Relaxed structures: C2/m CoGe(001) on Im-3m W(110)

3 cells of CoGe(001) on 9 of W(110), with [130] along [1-12]; the film is strained by +3.0% and −4.0% in the plane and +0.4% along its normal. The learned potential PET-MAD placed the film on the substrate, for up to three pairs of terminations. DFT then relaxed up to 6 Å on each side of the interface, with the rest of the substrate held and the rest of the film rigid, and the same atoms of each slab alone.

The interface (36 Co, 36 Ge and 54 W atoms), relaxed in r2SCAN+rVV10:
126
Lattice="0 7.7376 0 -8.2069 0 0 0 0 40.32" pbc="T T F"
W -7.294 1.292 7.096
W -4.559 1.292 7.096
W -1.823 1.292 7.096
W -8.206 3.872 7.096
W -5.47 3.872 7.096
W -2.735 3.872 7.096
W -6.382 6.451 7.096
W -3.647 6.451 7.096
W -0.911 6.451 7.096
W -8.206 0.001 9.247
W -5.47 0.001 9.247
W -2.734 0.001 9.247
W -6.382 2.58 9.247
W -3.646 2.58 9.247
W -0.911 2.58 9.247
W -7.294 5.16 9.247
W -4.558 5.16 9.247
W -1.823 5.16 9.247
W -7.295 1.29 11.475
W -4.559 1.29 11.475
W -1.824 1.29 11.475
W -5.471 3.869 11.475
W -2.736 3.869 11.475
W 0 3.869 11.475
W -6.383 6.448 11.475
W -3.647 6.448 11.475
W -0.912 6.448 11.475
W -6.382 2.574 13.7
W -3.647 2.575 13.712
W -0.915 2.58 13.705
W -7.297 5.153 13.712
W -4.56 5.16 13.705
W -1.825 5.152 13.701
W -8.206 7.736 13.707
W -5.474 7.735 13.705
W -2.736 7.733 13.707
W -7.317 1.278 15.918
W -4.56 1.276 15.944
W -1.825 1.286 15.947
W -5.462 3.863 15.925
W -2.738 3.856 15.944
W -0.002 3.861 15.938
W -3.658 6.429 15.918
W -0.906 6.447 15.94
W -6.377 6.442 15.961
W -6.409 2.519 18.057
W -7.249 5.13 18.144
W -1.791 5.134 18.123
W -2.776 7.644 18.093
W -0.008 0.068 18.159
W -3.64 2.582 18.158
W -4.527 5.162 18.209
W -5.505 7.715 18.206
W -0.926 2.596 18.267
Co -5.449 3.603 19.831
Co -2.225 1.11 19.905
Co -0.459 6.236 19.891
Ge -7.242 2.061 20.52
Ge -4.254 7.198 20.518
Ge -1.872 4.599 20.725
Ge -6.569 5.29 20.843
Ge -3.699 2.647 20.968
Co -6.66 7.529 21.14
Co -4.102 4.985 21.442
Ge -0.782 0.227 21.486
Co -1.206 2.532 21.599
Co -5.834 3.317 22.149
Co -3.071 0.763 22.177
Co -0.275 5.825 22.206
Co -7.516 1.531 22.973
Co -4.822 6.8 22.991
Ge -5.137 1.338 23.142
Co -2.134 4.25 23.107
Ge -7.879 3.846 23.182
Ge -2.398 6.501 23.199
Ge -4.497 4.504 23.747
Ge -7.12 7.033 23.731
Ge -1.76 1.948 23.811
Co -3.402 0.393 24.586
Co -6.133 2.958 24.58
Co -0.62 5.533 24.598
Ge -7.77 1.444 25.459
Ge -2.299 4.024 25.459
Ge -5.034 6.603 25.459
Ge -4.368 2.042 25.951
Ge -7.104 4.621 25.951
Ge -1.633 7.2 25.951
Co -1.945 1.751 26.17
Co -4.68 4.33 26.17
Co -7.416 6.91 26.17
Co -3.676 0.109 27.005
Co -6.411 2.688 27.005
Co -0.94 5.268 27.005
Co -8.146 1.045 27.834
Co -2.674 3.624 27.834
Co -5.41 6.204 27.834
Ge -5.723 0.752 28.057
Ge -0.252 3.331 28.057
Ge -2.987 5.911 28.057
Ge -2.332 1.332 28.515
Ge -5.068 3.912 28.515
Ge -7.803 6.491 28.515
Co -6.731 2.381 29.436
Co -1.26 4.96 29.436
Co -3.995 7.539 29.436
Ge -0.168 0.873 30.22
Ge -2.904 3.453 30.22
Ge -5.64 6.032 30.22
Ge -4.951 1.477 30.828
Ge -7.686 4.056 30.828
Ge -2.215 6.635 30.828
Co -2.531 1.167 30.889
Co -5.266 3.746 30.889
Co -8.002 6.325 30.889
Co -7.028 2.107 31.932
Co -1.557 4.686 31.932
Co -4.293 7.265 31.932
Co -0.651 0.328 32.487
Co -3.387 2.907 32.487
Co -6.122 5.486 32.487
Ge -1.049 2.572 32.629
Ge -3.785 5.152 32.629
Ge -6.52 7.731 32.629
Ge -2.848 0.731 33.278
Ge -5.584 3.31 33.278
Ge -0.112 5.889 33.278

The strained slab of C2/m CoGe(001) alone (36 Co and 36 Ge atoms), relaxed in r2SCAN+rVV10:
72
Lattice="0 7.7376 0 -8.2069 0 0 0 0 26.88" pbc="T T F"
Co -2.988 0.723 6.728
Co -5.735 3.309 6.723
Co -0.271 5.898 6.727
Ge -7.331 1.923 7.5
Ge -1.872 4.517 7.506
Ge -4.586 7.077 7.508
Ge -1 0.072 7.726
Ge -3.742 2.638 7.698
Ge -6.487 5.222 7.699
Co -1.39 2.298 8.34
Co -4.14 4.856 8.331
Co -6.852 7.444 8.341
Co -3.1 0.673 9.039
Co -5.842 3.239 9.031
Co -0.364 5.826 9.037
Co -7.584 1.569 9.905
Co -2.112 4.16 9.905
Co -4.832 6.731 9.906
Ge -5.165 1.275 10.033
Ge -7.901 3.854 10.03
Ge -2.42 6.444 10.042
Ge -1.762 1.868 10.628
Ge -4.497 4.44 10.622
Ge -7.226 7.017 10.627
Co -3.409 0.348 11.46
Co -6.145 2.923 11.455
Co -0.669 5.5 11.459
Ge -7.798 1.401 12.326
Ge -2.326 3.98 12.326
Ge -5.062 6.559 12.326
Ge -4.396 1.998 12.818
Ge -7.132 4.577 12.818
Ge -1.661 7.157 12.818
Co -1.973 1.707 13.037
Co -4.708 4.286 13.037
Co -7.444 6.866 13.037
Co -3.704 0.065 13.873
Co -6.439 2.645 13.873
Co -0.968 5.224 13.873
Co -8.174 1.001 14.701
Co -2.702 3.581 14.701
Co -5.438 6.16 14.701
Ge -5.751 0.708 14.924
Ge -0.28 3.287 14.924
Ge -3.015 5.867 14.924
Ge -2.36 1.288 15.382
Ge -5.096 3.868 15.382
Ge -7.832 6.447 15.382
Co -6.759 2.337 16.303
Co -1.288 4.916 16.303
Co -4.023 7.495 16.303
Ge -0.196 0.83 17.087
Ge -2.932 3.409 17.087
Ge -5.668 5.988 17.087
Ge -4.979 1.433 17.696
Ge -7.715 4.012 17.696
Ge -2.243 6.591 17.696
Co -2.559 1.123 17.757
Co -5.295 3.702 17.757
Co -8.03 6.281 17.757
Co -7.056 2.063 18.799
Co -1.585 4.642 18.799
Co -4.321 7.221 18.799
Co -0.679 0.284 19.355
Co -3.415 2.863 19.355
Co -6.151 5.442 19.355
Ge -1.077 2.529 19.496
Ge -3.813 5.108 19.496
Ge -6.548 7.687 19.496
Ge -2.876 0.687 20.145
Ge -5.612 3.266 20.145
Ge -0.14 5.845 20.145

The interface (36 Co, 36 Ge and 54 W atoms), relaxed in r2SCAN+rVV10:
126
Lattice="0 7.7376 0 -8.2069 0 0 0 0 40.32" pbc="T T F"
W -7.294 1.292 7.003
W -4.559 1.292 7.003
W -1.823 1.292 7.003
W -8.206 3.872 7.003
W -5.47 3.872 7.003
W -2.735 3.872 7.003
W -6.382 6.451 7.003
W -3.647 6.451 7.003
W -0.911 6.451 7.003
W -8.206 0.001 9.155
W -5.47 0.001 9.155
W -2.734 0.001 9.155
W -6.382 2.58 9.155
W -3.646 2.58 9.155
W -0.911 2.58 9.155
W -7.294 5.16 9.155
W -4.558 5.16 9.155
W -1.823 5.16 9.155
W -7.295 1.29 11.382
W -4.559 1.29 11.382
W -1.824 1.29 11.382
W -5.471 3.869 11.382
W -2.736 3.869 11.382
W 0 3.869 11.382
W -6.383 6.448 11.382
W -3.647 6.448 11.382
W -0.912 6.448 11.382
W -5.467 0.002 13.617
W -6.377 2.578 13.612
W -3.647 2.578 13.618
W -0.908 2.576 13.617
W -7.293 5.162 13.617
W -4.557 5.161 13.617
W -1.827 5.159 13.613
W -8.206 7.735 13.615
W -2.735 7.736 13.611
W -7.266 1.278 15.847
W -8.206 3.868 15.819
W -5.474 3.861 15.843
W -2.728 3.871 15.847
W -4.544 1.291 15.869
W -1.816 1.275 15.853
W -0.927 6.441 15.854
W -6.391 6.457 15.856
W -3.66 6.458 15.855
W -0.819 2.567 17.977
W -7.37 5.153 18.046
W -4.641 5.171 17.973
W -0.008 7.712 18.007
W -2.714 0.002 18.138
W -3.582 2.551 18.052
W -6.309 2.655 18.117
W -1.877 5.146 18.118
W -5.441 0.068 18.157
Co -1.464 1.207 19.98
Co -4.146 3.895 20.036
Co -6.696 6.396 19.963
Ge -7.098 1.054 20.095
Ge -1.672 3.551 20.193
Ge -4.201 6.368 20.165
Ge -0.917 6.619 20.322
Ge -3.796 1.526 20.5
Ge -6.456 4.132 20.527
Co -2.551 5.277 21.349
Co -5.365 0.145 21.432
Co -8.063 2.643 21.385
Ge -1.51 1.115 22.336
Ge -6.994 6.333 22.319
Ge -4.275 3.754 22.37
Ge -6.313 1.766 22.822
Ge -0.833 4.336 22.758
Ge -3.548 6.935 22.793
Co -3.906 1.463 23.029
Co -6.667 4.024 23.007
Co -1.144 6.602 23.017
Co -0.17 2.387 23.834
Co -2.884 4.97 23.82
Co -5.613 7.535 23.85
Co -1.894 0.724 24.672
Co -4.634 3.314 24.68
Co -7.345 5.88 24.661
Ge -7.696 0.409 24.852
Ge -2.228 2.993 24.851
Ge -4.94 5.578 24.868
Ge -4.272 1.019 25.382
Ge -7.008 3.599 25.382
Ge -1.537 6.178 25.382
Co -0.444 2.083 26.244
Co -3.18 4.662 26.244
Co -5.915 7.241 26.244
Ge -2.088 0.571 27.107
Ge -4.824 3.15 27.107
Ge -7.56 5.729 27.107
Ge -6.894 1.168 27.599
Ge -1.423 3.748 27.599
Ge -4.158 6.327 27.599
Co -4.471 0.877 27.818
Co -7.206 3.457 27.818
Co -1.735 6.036 27.818
Co -0.745 1.791 28.652
Co -3.48 4.37 28.652
Co -6.216 6.949 28.652
Co -2.5 0.137 29.459
Co -5.236 2.716 29.459
Co -7.971 5.296 29.459
Ge -2.797 2.419 29.724
Ge -5.533 4.998 29.724
Ge -0.061 7.578 29.724
Ge -4.894 0.439 30.169
Ge -7.629 3.018 30.169
Ge -2.158 5.597 30.169
Co -1.067 1.467 31.075
Co -3.802 4.046 31.075
Co -6.538 6.625 31.075
Ge -5.542 2.516 31.878
Ge -0.071 5.095 31.878
Ge -2.807 7.674 31.878
Co -5.107 0.263 32.481
Co -7.842 2.843 32.481
Co -2.371 5.422 32.481
Ge -7.521 0.5 32.658
Ge -2.05 3.079 32.658
Ge -4.785 5.659 32.658
Co -1.436 0.991 33.347
Co -4.171 3.571 33.347
Co -6.907 6.15 33.347

The strained slab of C2/m CoGe(001) alone (36 Co and 36 Ge atoms), relaxed in r2SCAN+rVV10:
72
Lattice="0 7.7376 0 -8.2069 0 0 0 0 26.88" pbc="T T F"
Co -1.309 1.255 6.812
Co -4.045 3.834 6.812
Co -6.78 6.413 6.812
Ge -7.174 0.939 6.924
Ge -1.702 3.518 6.924
Ge -4.438 6.097 6.924
Ge -3.668 1.549 7.303
Ge -6.404 4.128 7.303
Ge -0.933 6.707 7.303
Co -5.311 0.111 8.075
Co -8.046 2.69 8.075
Co -2.575 5.269 8.075
Ge -1.556 1.11 9.091
Ge -4.292 3.689 9.091
Ge -7.028 6.268 9.091
Ge -6.315 1.744 9.504
Ge -0.843 4.324 9.504
Ge -3.579 6.903 9.504
Co -3.911 1.424 9.775
Co -6.646 4.003 9.775
Co -1.175 6.582 9.775
Co -0.177 2.359 10.53
Co -2.913 4.938 10.53
Co -5.649 7.517 10.53
Co -1.9 0.703 11.419
Co -4.635 3.282 11.419
Co -7.371 5.861 11.419
Ge -7.697 0.4 11.582
Ge -2.226 2.979 11.582
Ge -4.962 5.558 11.582
Ge -4.29 0.992 12.11
Ge -7.026 3.572 12.11
Ge -1.554 6.151 12.11
Co -0.462 2.056 12.972
Co -3.197 4.635 12.972
Co -5.933 7.214 12.972
Ge -2.106 0.544 13.834
Ge -4.842 3.123 13.834
Ge -7.577 5.702 13.834
Ge -6.912 1.141 14.326
Ge -1.44 3.721 14.326
Ge -4.176 6.3 14.326
Co -4.488 0.851 14.546
Co -7.224 3.43 14.546
Co -1.753 6.009 14.546
Co -0.762 1.764 15.38
Co -3.498 4.343 15.38
Co -6.234 6.922 15.38
Co -2.518 0.11 16.187
Co -5.253 2.689 16.187
Co -7.989 5.269 16.187
Ge -2.815 2.392 16.451
Ge -5.551 4.971 16.451
Ge -0.079 7.551 16.451
Ge -4.911 0.412 16.897
Ge -7.647 2.991 16.897
Ge -2.175 5.57 16.897
Co -1.084 1.44 17.803
Co -3.82 4.019 17.803
Co -6.556 6.598 17.803
Ge -5.56 2.489 18.605
Ge -0.089 5.068 18.605
Ge -2.824 7.647 18.605
Co -5.124 0.236 19.209
Co -7.86 2.816 19.209
Co -2.389 5.395 19.209
Ge -7.539 0.473 19.385
Ge -2.067 3.053 19.385
Ge -4.803 5.632 19.385
Co -1.454 0.965 20.074
Co -4.189 3.544 20.074
Co -6.925 6.123 20.074

The interface (36 Co, 36 Ge and 54 W atoms), relaxed in r2SCAN+rVV10:
126
Lattice="0 7.7376 0 -8.2069 0 0 0 0 40.32" pbc="T T F"
W -7.294 1.292 6.992
W -4.559 1.292 6.992
W -1.823 1.292 6.992
W -8.206 3.872 6.992
W -5.47 3.872 6.992
W -2.735 3.872 6.992
W -6.382 6.451 6.992
W -3.647 6.451 6.992
W -0.911 6.451 6.992
W -8.206 0.001 9.143
W -5.47 0.001 9.143
W -2.734 0.001 9.143
W -6.382 2.58 9.143
W -3.646 2.58 9.143
W -0.911 2.58 9.143
W -7.294 5.16 9.143
W -4.558 5.16 9.143
W -1.823 5.16 9.143
W -7.295 1.29 11.371
W -4.559 1.29 11.371
W -1.824 1.29 11.371
W -5.471 3.869 11.371
W -2.736 3.869 11.371
W 0 3.869 11.371
W -6.383 6.448 11.371
W -3.647 6.448 11.371
W -0.912 6.448 11.371
W -6.385 2.574 13.603
W -3.648 2.574 13.596
W -0.915 2.575 13.607
W -7.3 5.155 13.603
W -4.565 5.159 13.605
W -1.822 5.16 13.603
W -8.204 7.732 13.604
W -5.474 7.731 13.607
W -2.734 7.73 13.606
W -7.3 1.273 15.835
W -4.541 1.279 15.814
W -1.805 1.274 15.827
W -5.48 3.875 15.824
W -2.75 3.879 15.816
W -0.004 3.868 15.838
W -3.646 6.444 15.862
W -0.91 6.449 15.864
W -6.391 6.451 15.863
W -5.424 0.01 18.019
W -6.337 2.511 17.966
W -3.616 2.583 17.988
W -0.922 2.603 18.018
W -1.881 5.109 18.023
W -7.374 5.117 18.081
W -4.649 5.125 18.133
W -2.704 7.727 18.06
W -8.172 0.034 18.212
Ge -4.104 1.149 20.054
Ge -6.682 3.697 20.131
Ge -1.279 6.42 20.079
Ge -3.285 4.206 20.183
Ge -6.216 6.627 20.159
Co -3.692 6.57 20.179
Co -6.396 1.28 20.418
Ge -0.519 1.735 20.397
Co -0.885 4.078 20.431
Co -2.593 2.397 21.334
Co -5.206 4.956 21.391
Co -8.008 7.52 21.395
Co -4.237 0.693 22.302
Co -7.015 3.264 22.308
Co -1.554 5.906 22.311
Ge -1.826 0.463 22.477
Ge -4.578 3.005 22.496
Ge -7.308 5.57 22.488
Ge -6.61 0.985 22.94
Ge -1.196 3.616 22.914
Ge -3.899 6.176 22.938
Co -2.812 2.087 23.808
Co -5.558 4.663 23.823
Co -0.082 7.239 23.823
Ge -4.478 0.547 24.705
Ge -7.232 3.132 24.704
Ge -1.754 5.713 24.705
Ge -1.076 1.146 25.181
Ge -3.811 3.726 25.181
Ge -6.547 6.305 25.181
Co -6.859 0.856 25.4
Co -1.388 3.435 25.4
Co -4.124 6.014 25.4
Co -3.119 1.793 26.235
Co -5.854 4.372 26.235
Co -0.383 6.951 26.235
Co -4.853 0.15 27.064
Co -7.589 2.729 27.064
Co -2.117 5.308 27.064
Ge -5.166 2.436 27.287
Ge -7.902 5.015 27.287
Ge -2.431 7.594 27.287
Ge -7.235 0.456 27.777
Ge -1.764 3.035 27.777
Ge -4.499 5.615 27.777
Co -3.422 1.502 28.641
Co -6.158 4.081 28.641
Co -0.686 6.66 28.641
Ge -7.817 2.559 29.477
Ge -2.346 5.138 29.477
Ge -5.081 7.717 29.477
Ge -1.688 0.556 30.052
Ge -4.423 3.135 30.052
Ge -7.159 5.715 30.052
Co -7.463 0.262 30.175
Co -1.992 2.841 30.175
Co -4.727 5.42 30.175
Co -3.759 1.167 31.059
Co -6.495 3.746 31.059
Co -1.023 6.326 31.059
Co -0.038 2.094 31.766
Co -2.773 4.673 31.766
Co -5.509 7.252 31.766
Ge -5.865 1.758 32.321
Ge -0.394 4.337 32.321
Ge -3.13 6.916 32.321
Ge -2.309 2.45 32.565
Ge -5.044 5.029 32.565
Ge -7.78 7.609 32.565
Co -3.906 1.047 33.357
Co -6.642 3.626 33.357
Co -1.171 6.205 33.357

The strained slab of C2/m CoGe(001) alone (36 Co and 36 Ge atoms), relaxed in r2SCAN+rVV10:
72
Lattice="0 7.7376 0 -8.2069 0 0 0 0 26.88" pbc="T T F"
Ge -4.008 1.106 6.71
Ge -6.743 3.685 6.71
Ge -1.272 6.264 6.71
Ge -0.316 1.878 7.33
Ge -3.052 4.457 7.331
Ge -5.787 7.037 7.331
Co -6.181 1.539 7.588
Co -0.709 4.118 7.588
Co -3.445 6.697 7.589
Co -2.549 2.348 8.067
Co -5.284 4.927 8.067
Co -8.02 7.506 8.067
Co -4.279 0.712 9.139
Co -7.014 3.292 9.139
Co -1.543 5.871 9.139
Ge -1.875 0.395 9.161
Ge -4.611 2.975 9.162
Ge -7.346 5.554 9.162
Ge -6.645 1.005 9.816
Ge -1.173 3.584 9.816
Ge -3.909 6.163 9.816
Co -2.812 2.072 10.569
Co -5.548 4.652 10.569
Co -0.077 7.231 10.569
Ge -4.479 0.555 11.513
Ge -7.214 3.134 11.513
Ge -1.743 5.713 11.513
Ge -1.079 1.133 11.964
Ge -3.815 3.712 11.964
Ge -6.551 6.291 11.964
Co -6.863 0.842 12.183
Co -1.392 3.421 12.183
Co -4.128 6 12.183
Co -3.123 1.779 13.018
Co -5.858 4.359 13.018
Co -0.387 6.938 13.018
Co -4.857 0.136 13.847
Co -7.593 2.715 13.847
Co -2.121 5.295 13.847
Ge -5.17 2.422 14.07
Ge -7.906 5.001 14.07
Ge -2.434 7.581 14.07
Ge -7.239 0.443 14.559
Ge -1.768 3.022 14.559
Ge -4.503 5.601 14.559
Co -3.426 1.488 15.424
Co -6.162 4.067 15.424
Co -0.69 6.646 15.424
Ge -7.821 2.546 16.259
Ge -2.349 5.125 16.259
Ge -5.085 7.704 16.259
Ge -1.692 0.543 16.835
Ge -4.427 3.122 16.835
Ge -7.163 5.701 16.835
Co -7.467 0.248 16.958
Co -1.995 2.828 16.958
Co -4.731 5.407 16.958
Co -3.763 1.154 17.842
Co -6.498 3.733 17.842
Co -1.027 6.312 17.842
Co -0.042 2.08 18.549
Co -2.777 4.659 18.549
Co -5.513 7.239 18.549
Ge -5.869 1.745 19.104
Ge -0.398 4.324 19.104
Ge -3.133 6.903 19.104
Ge -2.312 2.437 19.348
Ge -5.048 5.016 19.348
Ge -7.784 7.595 19.348
Co -3.91 1.034 20.14
Co -6.646 3.613 20.14
Co -1.174 6.192 20.14
